Relaxed structures from a DFT study of these cases:
- HfCl4 adsorbed on 4H-SiC(0001), with one OH on each top Si atom
- the reaction O-H* + HfCl4 → O-HfCl3* + HCl on 4H-SiC(0001), with one OH on each top Si atom

They can include metastable forms and reference structures, such as a clean host or a free molecule. Learned potentials proposed many of the starting structures, and made any amorphous part.

A slab (C48H24O12Si48), relaxed in r2SCAN+rVV10 with the first 36 atoms held:
132
Lattice="10.6518 0 0 -5.3259 9.2248 0 0 0 30" pbc="T T F"
H 0 0 6
H 5.326 0 6
H 2.663 1.538 6
H 7.989 1.538 6
H 0 3.075 6
H 5.326 3.075 6
H -2.663 4.613 6
H 2.663 4.613 6
H 0 6.15 6
H 5.326 6.15 6
H -2.663 7.688 6
H 2.663 7.688 6
C 0 0 7.098
C 5.326 0 7.098
C 2.663 1.537 7.098
C 7.989 1.537 7.098
C 0 3.075 7.098
C 5.326 3.075 7.098
C -2.663 4.612 7.098
C 2.663 4.612 7.098
C 0 6.15 7.098
C 5.326 6.15 7.098
C -2.663 7.687 7.098
C 2.663 7.687 7.098
Si 3.551 0 7.729
Si 8.876 0 7.729
Si 0.888 1.537 7.729
Si 6.214 1.537 7.729
Si -1.775 3.075 7.729
Si 3.551 3.075 7.729
Si 0.888 4.612 7.729
Si 6.214 4.612 7.729
Si -1.775 6.15 7.729
Si 3.551 6.15 7.729
Si -4.438 7.687 7.729
Si 0.888 7.687 7.729
C 8.876 0.001 9.617
C 0.887 1.538 9.616
C 6.214 1.538 9.617
C -1.776 3.076 9.618
C 3.552 3.075 9.617
C 0.889 4.612 9.616
C 6.214 4.612 9.618
C -1.776 6.148 9.618
C 3.552 6.15 9.617
C -4.438 7.687 9.617
C 0.887 7.687 9.616
C -1.776 9.224 9.617
Si 0 0 10.245
Si 5.326 0 10.245
Si 2.663 1.537 10.244
Si 7.989 1.539 10.247
Si 0 3.075 10.245
Si 5.328 3.075 10.248
Si 2.665 4.612 10.244
Si 0 6.149 10.245
Si 5.328 6.15 10.248
Si -2.663 7.686 10.248
Si 2.663 7.687 10.244
Si 7.987 4.612 10.251
C 5.326 0.002 12.126
C 2.662 1.538 12.125
C 7.991 1.54 12.131
C -0.001 3.076 12.127
C 5.328 3.074 12.133
C 2.665 4.612 12.126
C 7.985 4.612 12.14
C -0.001 6.149 12.127
C 5.329 6.15 12.133
C -2.661 7.685 12.132
C 2.662 7.687 12.125
C -5.326 9.223 12.126
Si 7.102 0.001 12.76
Si -0.884 1.536 12.763
Si 4.436 1.537 12.762
Si 1.775 3.075 12.758
Si 7.102 3.072 12.777
Si -0.889 4.612 12.765
Si 4.44 4.612 12.763
Si 1.775 6.149 12.758
Si -3.55 6.152 12.778
Si -0.884 7.689 12.763
Si 4.436 7.687 12.761
Si -3.55 9.224 12.761
C 7.105 0.002 14.644
C 1.779 3.078 14.649
C 1.778 6.147 14.647
C -3.548 9.224 14.647
C -0.878 1.537 14.653
C 4.436 1.538 14.651
C 7.104 3.071 14.682
C -0.886 4.613 14.657
C 4.444 4.612 14.655
C -3.547 6.154 14.684
C -0.878 7.689 14.653
C 4.436 7.686 14.65
Si 5.33 0.002 15.259
Si 2.664 1.537 15.26
Si 8 1.53 15.276
Si 0.012 3.075 15.257
Si 5.327 3.071 15.27
Si -2.65 4.612 15.283
Si 2.674 4.613 15.251
Si 0.012 6.151 15.256
Si 5.326 6.153 15.271
Si -2.652 7.695 15.277
Si 2.664 7.689 15.259
Si -5.324 9.222 15.26
O 10.602 0.036 16.911
O 2.714 1.537 16.911
O 8.017 1.55 16.923
O 5.371 3.048 16.923
O 0.147 3.073 16.907
O -2.491 4.608 16.924
O 2.802 4.617 16.905
O 0.151 6.154 16.907
O 5.366 6.177 16.924
O -2.632 7.674 16.924
O 2.714 7.69 16.909
O -0.039 9.185 16.91
H 5.535 0.802 17.321
H 8.513 0.809 17.302
H 1.855 1.727 17.316
H 4.504 3.202 17.326
H 4.503 5.99 17.322
H 1.851 7.52 17.314
H -2.167 8.434 17.305
H 5.488 8.409 17.32
H -0.703 3.111 17.368
H 1.948 4.64 17.36
H 7.329 4.601 17.415
H -0.699 6.145 17.37

A slab (C48Cl3H23HfO12Si48), relaxed in r2SCAN+rVV10 with the first 36 atoms held:
135
Lattice="10.6518 0 0 -5.3259 9.2248 0 0 0 30" pbc="T T F"
H 0 0 6
H 5.326 0 6
H 2.663 1.538 6
H 7.989 1.538 6
H 0 3.075 6
H 5.326 3.075 6
H -2.663 4.613 6
H 2.663 4.613 6
H 0 6.15 6
H 5.326 6.15 6
H -2.663 7.688 6
H 2.663 7.688 6
C 0 0 7.098
C 5.326 0 7.098
C 2.663 1.537 7.098
C 7.989 1.537 7.098
C 0 3.075 7.098
C 5.326 3.075 7.098
C -2.663 4.612 7.098
C 2.663 4.612 7.098
C 0 6.15 7.098
C 5.326 6.15 7.098
C -2.663 7.687 7.098
C 2.663 7.687 7.098
Si 3.551 0 7.729
Si 8.876 0 7.729
Si 0.888 1.537 7.729
Si 6.214 1.537 7.729
Si -1.775 3.075 7.729
Si 3.551 3.075 7.729
Si 0.888 4.612 7.729
Si 6.214 4.612 7.729
Si -1.775 6.15 7.729
Si 3.551 6.15 7.729
Si -4.438 7.687 7.729
Si 0.888 7.687 7.729
C 8.878 0 9.617
C 0.887 1.538 9.618
C 6.215 1.537 9.616
C -1.776 3.077 9.618
C 3.55 3.074 9.616
C 0.888 4.612 9.616
C 6.214 4.613 9.618
C -1.776 6.15 9.618
C 3.553 6.15 9.617
C -4.438 7.688 9.618
C 0.887 7.685 9.616
C -1.776 9.224 9.617
Si 0.001 0.001 10.249
Si 2.663 1.536 10.246
Si 7.992 1.537 10.244
Si -0.001 3.076 10.248
Si 5.325 3.075 10.242
Si -2.663 4.615 10.249
Si 2.664 4.613 10.244
Si -0.001 6.147 10.247
Si 5.328 6.151 10.249
Si 2.663 7.687 10.245
Si 0 9.224 10.243
Si -2.664 7.687 10.25
C 0.002 0.001 12.133
C 2.663 1.536 12.128
C 7.993 1.537 12.126
C 0 3.077 12.132
C 5.324 3.075 12.124
C -2.664 4.615 12.135
C 2.665 4.615 12.125
C -0.002 6.145 12.129
C 5.329 6.152 12.134
C -2.664 7.686 12.135
C 2.661 7.687 12.126
C 0 9.223 12.124
Si 7.101 3.073 12.748
Si 1.777 -0.001 12.775
Si 7.1 0 12.757
Si -0.882 1.538 12.768
Si 4.438 1.534 12.757
Si 1.778 3.077 12.758
Si -0.89 4.611 12.777
Si 4.439 4.615 12.759
Si 1.774 6.15 12.762
Si -3.55 6.152 12.783
Si -0.887 7.684 12.761
Si 4.435 7.689 12.765
C 7.102 0.003 14.648
C 1.784 3.08 14.638
C 7.098 3.067 14.635
C -0.882 7.682 14.64
C 4.432 7.689 14.649
C 1.779 0.002 14.671
C -0.881 1.541 14.67
C 4.443 1.534 14.652
C -0.893 4.608 14.677
C 4.445 4.611 14.654
C -3.549 6.15 14.687
C 1.776 6.149 14.651
Si 7.989 1.539 15.222
Si 5.332 3.072 15.214
Si 2.672 1.547 15.264
Si 0.025 3.078 15.279
Si 2.672 4.615 15.259
Si 7.981 4.597 15.295
Si 0.007 6.149 15.266
Si 5.322 6.158 15.281
Si -2.65 7.684 15.286
Si 2.663 7.689 15.267
Si -0.002 9.211 15.266
Si 5.323 9.219 15.282
O 10.565 0.049 16.922
O 2.815 1.609 16.91
O 7.934 1.617 16.912
O 5.419 3.035 16.913
O 0.293 3.056 16.898
O 7.918 4.414 16.907
O 2.815 4.642 16.903
O 0.161 6.136 16.912
O 5.346 6.209 16.915
O -2.613 7.616 16.926
O 2.691 7.746 16.915
O -0.105 9.049 16.887
H 4.58 2.743 17.325
H 1.86 7.468 17.329
H -2.088 8.321 17.334
H 8.287 0.824 17.355
H 2 1.894 17.353
H 1.974 4.647 17.381
H 4.54 5.923 17.367
H -0.654 6.264 17.416
H 5.414 8.431 17.368
H 5.558 0.446 17.562
H -0.408 3.036 17.573
Hf 7.167 3.307 18.356
Cl 6.088 1.357 19.372
Cl -1.421 3.026 19.503
Cl 6.123 4.885 19.712

A slab (C48Cl4H24HfO12Si48), relaxed in r2SCAN+rVV10 with the first 36 atoms held:
137
Lattice="10.6518 0 0 -5.3259 9.2248 0 0 0 30" pbc="T T F"
H 0 0 6
H 5.326 0 6
H 2.663 1.538 6
H 7.989 1.538 6
H 0 3.075 6
H 5.326 3.075 6
H -2.663 4.613 6
H 2.663 4.613 6
H 0 6.15 6
H 5.326 6.15 6
H -2.663 7.688 6
H 2.663 7.688 6
C 0 0 7.098
C 5.326 0 7.098
C 2.663 1.537 7.098
C 7.989 1.537 7.098
C 0 3.075 7.098
C 5.326 3.075 7.098
C -2.663 4.612 7.098
C 2.663 4.612 7.098
C 0 6.15 7.098
C 5.326 6.15 7.098
C -2.663 7.687 7.098
C 2.663 7.687 7.098
Si 3.551 0 7.729
Si 8.876 0 7.729
Si 0.888 1.537 7.729
Si 6.214 1.537 7.729
Si -1.775 3.075 7.729
Si 3.551 3.075 7.729
Si 0.888 4.612 7.729
Si 6.214 4.612 7.729
Si -1.775 6.15 7.729
Si 3.551 6.15 7.729
Si -4.438 7.687 7.729
Si 0.888 7.687 7.729
C 3.551 -0.001 9.617
C 8.877 0 9.616
C 0.889 1.538 9.617
C 6.214 1.538 9.617
C -1.775 3.075 9.617
C 3.551 3.075 9.616
C 0.889 4.612 9.616
C 6.214 4.612 9.618
C -1.775 6.15 9.616
C 3.551 6.151 9.617
C -4.439 7.688 9.617
C 0.887 7.687 9.617
Si 0 0.001 10.246
Si 5.327 0 10.246
Si 2.664 1.536 10.246
Si 7.99 1.536 10.245
Si 0 3.075 10.246
Si 5.324 3.075 10.245
Si -2.662 4.614 10.245
Si 2.664 4.614 10.246
Si 0 6.148 10.246
Si 5.327 6.15 10.246
Si -2.664 7.687 10.247
Si 2.662 7.688 10.247
C 0 0.002 12.128
C 5.327 0 12.129
C 2.665 1.536 12.128
C 7.99 1.536 12.131
C 0.001 3.075 12.128
C 5.323 3.075 12.131
C -2.662 4.614 12.131
C 2.666 4.614 12.128
C 0 6.148 12.128
C 5.327 6.15 12.129
C -2.665 7.686 12.129
C 2.661 7.689 12.128
Si 7.101 3.075 12.745
Si 1.775 0 12.768
Si -0.883 1.54 12.766
Si 4.438 1.532 12.767
Si 1.778 3.075 12.76
Si -0.884 4.611 12.767
Si 4.438 4.618 12.767
Si 1.775 6.15 12.767
Si -3.552 6.152 12.768
Si -0.888 7.686 12.761
Si 4.437 7.689 12.761
Si 1.774 9.223 12.768
C 1.781 3.075 14.637
C 7.098 3.075 14.637
C -0.888 7.686 14.638
C 4.437 7.689 14.638
C 1.774 0.001 14.654
C 7.102 0.004 14.671
C -0.887 1.545 14.665
C 4.444 1.531 14.668
C -0.887 4.606 14.667
C 4.444 4.619 14.669
C 1.774 6.149 14.652
C 7.102 6.146 14.67
Si 7.989 1.549 15.229
Si 5.327 3.075 15.216
Si 7.988 4.602 15.23
Si 10.647 0 15.275
Si 2.663 1.54 15.273
Si 0.025 3.075 15.282
Si 2.662 4.611 15.272
Si -0.004 6.15 15.274
Si 5.322 6.174 15.287
Si -2.658 7.689 15.271
Si 2.667 7.685 15.27
Si -0.004 9.201 15.287
O 10.576 0.094 16.911
O 2.779 1.556 16.909
O 7.908 1.713 16.901
O 0.268 3.074 16.9
O 5.438 3.072 16.909
O 7.9 4.442 16.902
O 2.777 4.597 16.908
O -0.069 6.055 16.91
O 5.201 6.384 16.906
O -2.708 7.58 16.907
O 2.613 7.788 16.906
O -0.124 8.994 16.906
H 8.221 0.942 17.416
H 1.958 1.76 17.379
H 4.575 3.064 17.382
H 1.955 4.388 17.376
H -2.455 5.22 17.416
H 0.156 6.875 17.371
H 3.171 7.161 17.387
H -2.141 8.2 17.388
H 5.457 8.492 17.37
H 5.749 0.191 17.6
H -0.435 3.077 17.58
H 5.745 5.959 17.601
Hf 6.925 3.074 18.576
Cl 6.87 0.726 19.341
Cl 6.86 5.422 19.344
Cl -1.482 3.079 19.462
Cl 4.792 3.071 19.707

A slab (C48H24O12Si48), relaxed in r2SCAN+rVV10 with the first 36 atoms held:
132
Lattice="10.6518 0 0 -5.3259 9.2248 0 0 0 30" pbc="T T F"
H 0 0 6
H 5.326 0 6
H 2.663 1.538 6
H 7.989 1.538 6
H 0 3.075 6
H 5.326 3.075 6
H -2.663 4.613 6
H 2.663 4.613 6
H 0 6.15 6
H 5.326 6.15 6
H -2.663 7.688 6
H 2.663 7.688 6
C 0 0 7.098
C 5.326 0 7.098
C 2.663 1.537 7.098
C 7.989 1.537 7.098
C 0 3.075 7.098
C 5.326 3.075 7.098
C -2.663 4.612 7.098
C 2.663 4.612 7.098
C 0 6.15 7.098
C 5.326 6.15 7.098
C -2.663 7.687 7.098
C 2.663 7.687 7.098
Si 3.551 0 7.729
Si 8.876 0 7.729
Si 0.888 1.537 7.729
Si 6.214 1.537 7.729
Si -1.775 3.075 7.729
Si 3.551 3.075 7.729
Si 0.888 4.612 7.729
Si 6.214 4.612 7.729
Si -1.775 6.15 7.729
Si 3.551 6.15 7.729
Si -4.438 7.687 7.729
Si 0.888 7.687 7.729
C 3.551 0 9.616
C 8.875 0.002 9.617
C 0.888 1.538 9.616
C 6.214 1.538 9.618
C -1.776 3.075 9.618
C 3.553 3.075 9.617
C 0.888 4.612 9.616
C 6.214 4.611 9.618
C -1.776 6.148 9.617
C 3.551 6.15 9.616
C -4.439 7.687 9.616
C 0.887 7.687 9.616
Si -0.001 0.001 10.244
Si 5.327 0.001 10.246
Si 2.664 1.538 10.244
Si -0.001 3.075 10.245
Si 2.664 4.612 10.244
Si -0.001 6.149 10.244
Si 5.327 6.149 10.246
Si -2.663 7.686 10.244
Si 2.663 7.688 10.244
Si 7.988 1.54 10.251
Si 5.328 3.075 10.251
Si 7.988 4.61 10.251
C -0.001 0 12.125
C 5.328 0.002 12.128
C 2.664 1.538 12.125
C 7.988 1.54 12.139
C -0.002 3.075 12.128
C 5.329 3.075 12.14
C 2.664 4.612 12.125
C 7.987 4.61 12.139
C -0.001 6.15 12.125
C 5.327 6.148 12.128
C -2.663 7.687 12.125
C 2.663 7.688 12.125
Si 1.775 0 12.757
Si -0.887 1.536 12.766
Si 4.437 1.537 12.767
Si 1.774 3.075 12.758
Si 7.101 3.075 12.789
Si -0.887 4.613 12.766
Si 4.437 4.612 12.767
Si 1.775 6.15 12.756
Si -3.549 6.151 12.766
Si -0.887 7.689 12.757
Si 4.439 7.686 12.757
Si 1.777 9.224 12.766
C 1.775 0 14.641
C 1.775 3.075 14.645
C 1.775 6.149 14.64
C -0.887 7.689 14.644
C 4.438 7.686 14.644
C -0.885 1.537 14.659
C 4.437 1.536 14.66
C 7.101 3.075 14.706
C -0.885 4.613 14.659
C 4.437 4.614 14.661
C -3.55 6.152 14.659
C 1.776 9.223 14.659
Si 2.661 1.535 15.259
Si 7.995 1.53 15.289
Si 0.009 3.075 15.255
Si 5.317 3.074 15.291
Si -2.658 4.62 15.289
Si 2.661 4.615 15.259
Si 0.002 6.151 15.257
Si 5.323 6.158 15.256
Si -2.663 7.691 15.258
Si 2.662 7.684 15.258
Si -5.325 9.223 15.258
Si -0.003 9.217 15.256
O 10.616 0.041 16.91
O 2.715 1.537 16.91
O 7.997 1.527 16.937
O 0.149 3.076 16.907
O 5.321 3.073 16.937
O -2.657 4.625 16.937
O 2.713 4.615 16.91
O -0.032 6.108 16.909
O 5.257 6.283 16.907
O -2.687 7.641 16.909
O 2.636 7.729 16.909
O -0.066 9.093 16.907
H 8.474 0.77 17.31
H 1.849 1.686 17.318
H 4.431 3.061 17.319
H 1.847 4.461 17.316
H -2.201 5.395 17.309
H 0.249 6.942 17.313
H 3.173 7.034 17.318
H -2.145 8.331 17.32
H 5.557 8.426 17.313
H 5.717 0.576 17.382
H -0.694 3.087 17.382
H 5.706 5.57 17.383
